Relaxed structures from a DFT study of an O vacancy near the interface of amorphous Al2O3 on amorphous InGa3Zn2O8

They can include metastable forms and reference structures, such as a clean host or a free molecule. Learned potentials proposed many of the starting structures, and made any amorphous part.

A reaction's end (Al52Ga30H2In10O157Zn20, charge +2), relaxed in HSE06:
271
Lattice="11 0 0 0 11 0 0 0 25.3497" pbc="T T T"
Ga 8.372 3.934 0.216
O 7.867 9.374 0.211
O 0.281 9.906 0.279
In 2.543 3.896 0.391
O 5.601 7.191 0.642
Zn 7.509 0.309 0.699
Zn 3.602 0.681 0.677
Ga 5.548 5.241 0.942
Ga 9.582 9.097 0.918
Ga 3.459 7.332 0.973
O 3.692 5.463 1.113
O 8.945 5.495 1.128
O 5.801 3.196 1.191
In 10.979 6.2 1.232
O 1.527 7.717 1.171
O 8.994 2.863 1.591
Zn 10.94 2.893 1.641
O 0.352 1.007 1.731
O 2.972 2.307 1.667
O 3.284 10.126 1.753
Zn 1.444 9.678 1.883
O 8.964 10.548 2.146
O 6.264 0.365 2.209
O 0.728 4.493 2.34
O 9.862 7.807 2.314
Ga 6.031 2.115 2.616
Zn 8.292 6.429 2.737
O 3.942 7.81 2.745
O 5.981 5.526 2.779
Ga 10.283 0.404 3.104
O 7.234 8.01 3.089
Zn 8.671 3.701 3.248
Ga 5.611 7.292 3.347
Ga 2.801 2.031 3.449
Ga 3.858 9.899 3.458
In 7.275 10.011 3.469
O 0.35 9.846 3.57
O 4.626 2.574 3.845
O 7.268 2.488 3.929
Zn 4.74 4.609 3.894
O 0.902 6.739 3.894
Ga 10.672 8.097 3.959
Ga 1.221 4.83 4.075
O 2.88 0.377 4.153
Zn 2.764 7.139 4.238
O 9.98 1.818 4.287
O 8.68 5.261 4.29
O 5.412 9.742 4.411
O 1.728 2.959 4.578
O 3.064 5.223 4.666
O 2.935 8.905 4.986
O 8.553 10.682 4.995
Zn 1.578 10.322 5.057
Ga 8.267 1.533 5.186
O 5.143 7.193 5.167
Ga 5.41 2.479 5.552
O 5.856 4.272 5.639
O 10.025 8.073 5.653
Zn 10.678 2.896 5.839
O 0.475 4.697 5.818
Ga 4.568 8.811 5.95
O 6.582 1.187 6.088
In 7.779 4.974 6.165
O 8.714 2.857 6.495
In 2.393 3.905 6.504
Zn 4.77 5.862 6.456
Zn 10.694 6.344 6.571
O 3.964 2.422 6.725
In 9.061 9.594 6.731
O 0.638 10.35 6.694
O 4.459 10.41 6.981
O 7.05 9.196 7.257
Ga 6.232 10.822 7.285
O 0.915 2.465 7.461
O 9.128 5.729 7.457
O 1.271 7.077 7.452
Zn 1.682 0.681 7.55
O 6.282 5.978 7.703
Ga 0.83 8.783 7.73
O 3.566 5.088 7.761
O 4.2 7.995 7.766
O 8.861 0.289 8.15
Ga 4.402 1.901 8.423
In 8.002 2.222 8.455
O 10.104 8.881 8.469
O 6.082 1.138 8.654
Zn 2.782 6.692 8.679
Ga 3.829 9.715 8.651
In 6.15 7.81 8.781
O 3.095 0.727 8.885
O 2.03 9.432 8.922
Ga 5.447 4.818 8.989
Ga 0.312 2.678 9.221
O 7.107 3.961 9.161
Zn 8.746 5.131 9.226
O 9.604 3.205 9.572
O 4.466 3.272 9.63
O 5.393 9.638 9.658
O 0.158 0.923 9.95
O 1.521 3.926 9.86
Ga 9.51 7.932 9.908
Ga 9.527 10.966 9.867
O 4.889 6.248 10.049
O 7.772 7.398 9.987
Zn 1.795 10.941 10.259
O 10.036 6.242 10.354
Zn 6.215 0.211 10.463
O 2.075 6.847 10.638
O 8.127 0.984 10.667
Ga 3.037 3.333 10.75
O 9.806 9.482 11.026
In 0.66 5.364 11.186
O 2.843 9.792 11.352
O 2.412 1.782 11.55
In 9.044 2.646 11.667
Zn 7.768 6.457 11.741
Ga 4.417 6.358 11.821
Ga 2.139 8.234 11.873
O 5.221 0.925 12.008
O 3.562 4.583 12.046
O 10.952 3.463 12.146
O 8.236 4.624 12.156
O 6.025 7.066 12.445
Zn 3.49 0.208 12.457
Ga 0.934 1.585 12.724
H 5.891 3.954 12.93
Ga 9.876 9.112 12.882
O 10.137 1.159 13.027
O 3.429 7.446 12.985
O 8.435 7.968 13.014
O 0.59 8.272 12.995
O 0.712 5.607 13.298
Ga 6.346 1.169 13.366
O 7.647 2.433 13.435
O 1.817 0.1 13.527
H 5.614 4.315 13.524
Ga 6.723 8.379 13.589
Zn 3.218 3.781 13.67
Al 8.053 4.167 13.822
Al 0.203 4.053 13.909
O 6.67 10.307 13.924
O 1.498 2.798 14.015
Al 0.712 7.037 14.289
O 9.788 9.955 14.531
O 9.602 3.937 14.638
Ga 9.706 0.8 14.813
O 7.508 5.583 14.765
Al 3.732 7.512 14.808
O 4.215 5.727 14.996
O 5.601 1.43 15.127
O 5.824 7.681 15.101
O 3.432 9.327 15.082
Al 2.058 10.498 15.147
O 2.097 6.847 15.303
O 10.342 7.247 15.347
O 3.338 3.45 15.56
Al 5.873 5.835 15.609
Al 6.557 10.967 15.601
O 0.903 4.314 15.804
Al 8.756 6.525 15.774
Al 1.569 2.531 15.882
Al 2.607 5.206 15.9
O 8.203 0.474 15.981
O 2.401 0.98 16.043
O 10.707 1.927 15.969
Al 10.048 8.941 16.046
O 8.316 8.242 16.139
O 0.76 9.666 16.067
Al 4.861 2.721 16.177
Al 9.9 3.584 16.444
O 5.926 4.129 16.362
O 5.795 9.789 16.575
Al 4.125 9.346 16.745
Al 6.653 8.215 16.803
O 9.075 5.197 16.916
O 8.218 2.908 17.009
O 4.12 7.635 17.011
O 6.774 6.367 17.144
Al 7.403 4.456 17.345
Al 8.11 1.276 17.592
O 2.68 5.318 17.634
O 2.989 10.218 17.631
O 4.448 1.971 17.667
O 1.699 2.611 17.787
Al 1.264 9.648 17.794
Al 2.827 1.04 17.93
O 10.302 9.134 18.085
O 10.478 3.506 18.21
Al 2.964 6.994 18.178
O 6.66 0.615 18.297
O 1.513 7.981 18.26
Al 1.328 4.364 18.412
O 9.537 0.866 18.507
Al 0.09 1.837 18.547
O 6.946 8.495 18.523
O 1.038 0.244 18.581
O 0.245 5.754 18.588
Al 9.592 5.085 18.975
Al 7.371 6.809 18.989
Al 10.877 7.449 18.984
O 7.62 4.815 19.069
O 9.12 6.88 19.085
Al 5.286 1.53 19.21
Al 9.616 10.287 19.339
O 4.759 9.347 19.581
Al 6.48 9.948 19.562
O 3.534 0.942 19.659
O 3.578 6.788 19.79
O 6.111 2.892 20.132
O 2.001 4.274 20.11
O 6.065 6.428 20.125
O 8.137 10.172 20.211
O 0.621 1.925 20.252
Al 1.117 0.176 20.486
O 5.838 0.442 20.611
Al 6.239 4.679 20.553
Al 4.99 7.837 20.593
O 2.205 9.755 20.584
O 9.906 4.714 20.684
O 0.307 7.494 20.696
Al 3.882 10.464 20.665
O 10.589 10.326 20.767
Al 3.07 5.508 20.869
Al 1.429 3.045 21.277
O 6.405 8.757 21.34
O 4.484 4.57 21.389
Al 6.71 1.788 21.491
Al 1.838 8.172 21.546
Al 0.173 5.828 21.569
O 3.718 8.246 21.863
Al 7.776 9.642 21.873
O 8.378 2.361 21.963
O 7.298 4.874 22.032
O 1.93 6.28 21.958
Al 8.98 4.216 22.144
O 1.121 0.427 22.273
O 2.795 2.448 22.267
O 0.535 4.012 22.405
O 4.026 10.949 22.465
Al 10.75 10.2 22.594
Al 4.252 3.362 22.66
O 9.222 9.072 22.708
O 7.23 0.142 22.822
O 5.734 2.422 22.841
O 9.891 6.03 22.784
Al 2.594 0.822 23.049
O 0.931 8.851 23.039
O 5.118 6.433 23.318
Al 6.671 5.776 23.43
Al 8.579 1.423 23.478
Al 9.352 7.485 23.539
Al 4.301 7.929 23.471
Al 5.491 10.844 23.494
O 10.058 0.496 23.868
O 9.34 3.738 23.935
O 7.669 7.138 23.987
O 5.521 9.154 24.041
Al 0.103 3.978 24.075
O 4.138 3.481 24.413
O 2.984 8.043 24.63
O 2.172 0.543 24.696
Al 5.783 2.588 24.771
O 6.706 4.605 24.818
Al 1.143 8.404 24.781
O 5.198 0.852 24.909
O 7.594 1.92 24.87
O 0.979 5.16 25.017
O 10.355 7.719 24.982
Al 6.667 8.206 25.024
O 0.597 2.602 25.06
Al 0.464 0.76 25.22
